Relaxed structures: Im-3m Na(100) on Pm-3m LuMg(100)

4 cells of Na(100) on 5 of LuMg(100), with [010] along [012]; the film is strained by −0.9% and −0.9% in the plane and +1.7% along its normal. The learned potential PET-MAD placed the film on the substrate, for up to three pairs of terminations. DFT then relaxed up to 6 Å on each side of the interface, with the rest of the substrate held and the rest of the film rigid, and the same atoms of each slab alone.

The interface (Lu20Mg20Na24), relaxed in r2SCAN+rVV10:
64
Lattice="3.7097 7.4193 0 -7.4193 3.7097 0 0 0 40.32" pbc="T T F"
Mg -1.854 1.851 7.218
Mg -5.564 5.561 7.218
Mg -1.854 5.561 7.218
Mg 1.855 5.561 7.218
Mg -1.854 9.27 7.218
Lu -7.418 3.709 9.118
Lu -3.709 3.709 9.118
Lu 0.001 3.709 9.118
Lu -3.709 7.418 9.118
Lu 0.001 7.418 9.118
Mg -1.853 1.853 10.967
Mg -5.563 5.562 10.967
Mg -1.853 5.562 10.967
Mg 1.857 5.562 10.967
Mg -1.853 9.272 10.967
Lu 0 0 12.783
Lu -3.71 3.71 12.783
Lu 0 3.71 12.783
Lu -3.71 7.419 12.783
Lu 0 7.419 12.783
Mg -1.855 1.855 14.637
Mg -5.564 5.564 14.637
Mg -1.855 5.564 14.637
Mg 1.855 5.564 14.637
Mg -1.855 9.274 14.637
Lu 0 0 16.422
Lu -3.71 3.705 16.434
Lu 0.008 3.71 16.436
Lu -3.715 7.421 16.435
Lu 0.003 7.429 16.437
Mg -1.836 1.858 18.235
Mg -5.566 5.553 18.231
Mg -1.848 5.565 18.212
Mg 1.855 5.582 18.239
Mg -1.869 9.276 18.236
Lu 0.005 0.012 19.994
Lu -3.678 3.692 20.005
Lu 0.026 3.739 20.025
Lu -3.73 7.388 20.005
Lu -0.026 7.445 20.017
Na -1.673 1.994 22.519
Na -5.405 5.341 22.535
Na 1.772 5.758 22.49
Na -2.067 9.176 22.489
Na -1.845 5.591 23.042
Na 1.385 3.691 24.886
Na -0.078 9.248 24.944
Na 3.587 7.415 24.959
Na -2.964 8.119 26.724
Na -4.644 4.689 26.826
Na 0.619 6.436 26.899
Na -1.174 2.873 26.994
Na 1.667 3.688 29.204
Na -2.043 5.543 29.204
Na 3.522 7.397 29.204
Na -0.188 9.252 29.204
Na -1.123 2.75 31.316
Na -4.833 4.605 31.316
Na 0.732 6.46 31.316
Na -2.978 8.315 31.316
Na 1.661 3.681 33.46
Na -2.049 5.536 33.46
Na 3.516 7.391 33.46
Na -0.194 9.245 33.46

The strained slab of Im-3m Na(100) alone (Na24), relaxed in r2SCAN+rVV10:
24
Lattice="3.7097 7.4193 0 -7.4193 3.7097 0 0 0 24" pbc="T T F"
Na -1.092 2.778 6.598
Na -4.803 4.633 6.599
Na 0.767 6.48 6.594
Na -2.945 8.337 6.597
Na 1.689 3.704 8.748
Na -2.02 5.557 8.745
Na 3.541 7.413 8.742
Na -0.166 9.264 8.741
Na -1.099 2.774 10.912
Na -4.808 4.627 10.909
Na 0.756 6.484 10.914
Na -2.953 8.341 10.91
Na 1.681 3.701 13.084
Na -2.029 5.556 13.084
Na 3.536 7.411 13.084
Na -0.174 9.265 13.084
Na -1.11 2.763 15.196
Na -4.819 4.618 15.196
Na 0.745 6.473 15.196
Na -2.965 8.328 15.196
Na 1.675 3.694 17.34
Na -2.035 5.549 17.34
Na 3.53 7.404 17.34
Na -0.18 9.259 17.34

The interface (Lu20Mg20Na24), relaxed in r2SCAN+rVV10:
64
Lattice="3.7097 7.4193 0 -7.4193 3.7097 0 0 0 40.32" pbc="T T F"
Lu -7.416 3.712 7.441
Lu -3.706 3.712 7.441
Lu 0.003 3.712 7.441
Lu -3.706 7.422 7.441
Lu 0.003 7.422 7.441
Mg -1.853 1.858 9.264
Mg -5.562 5.568 9.264
Mg -1.853 5.568 9.264
Mg 1.857 5.568 9.264
Mg -1.853 9.277 9.264
Lu -0.003 0.002 11.091
Lu -3.712 3.712 11.091
Lu -0.003 3.712 11.091
Lu -3.712 7.421 11.091
Lu -0.003 7.421 11.091
Mg -1.855 1.855 12.917
Mg -5.564 5.564 12.917
Mg -1.855 5.564 12.917
Mg 1.855 5.564 12.917
Mg -1.855 9.274 12.917
Lu 0 0 14.771
Lu -3.71 3.71 14.771
Lu 0 3.71 14.771
Lu -3.71 7.419 14.771
Lu 0 7.419 14.771
Mg -1.856 1.85 16.552
Mg -5.57 5.565 16.552
Mg -1.855 5.564 16.554
Mg 1.859 5.564 16.552
Mg -1.855 9.278 16.553
Lu -0.004 0.003 18.377
Lu -3.712 3.716 18.357
Lu -0.009 3.711 18.361
Lu -3.701 7.419 18.359
Lu -0.002 7.408 18.364
Mg -1.864 5.556 20.242
Mg -1.888 1.818 20.303
Mg 1.902 5.534 20.301
Mg -5.604 5.593 20.298
Mg -1.832 9.321 20.297
Na -0.178 3.632 22.282
Na -3.802 3.895 22.299
Na 0.064 7.235 22.268
Na -3.518 7.496 22.291
Na 3.699 7.419 22.947
Na -3.587 1.838 24.756
Na -1.82 5.551 24.81
Na -5.556 7.393 24.765
Na -4.771 4.565 26.648
Na -2.78 8.523 26.615
Na -0.834 2.614 26.709
Na 1.139 6.519 26.673
Na -3.666 1.842 29.039
Na -7.375 3.696 29.039
Na -1.811 5.551 29.039
Na -5.521 7.406 29.039
Na -0.892 2.759 31.151
Na -4.601 4.614 31.151
Na 0.963 6.468 31.151
Na -2.746 8.323 31.151
Na -1.817 5.545 33.295
Na -5.527 7.399 33.295
Na 0.038 9.254 33.295
Na -3.672 11.109 33.295
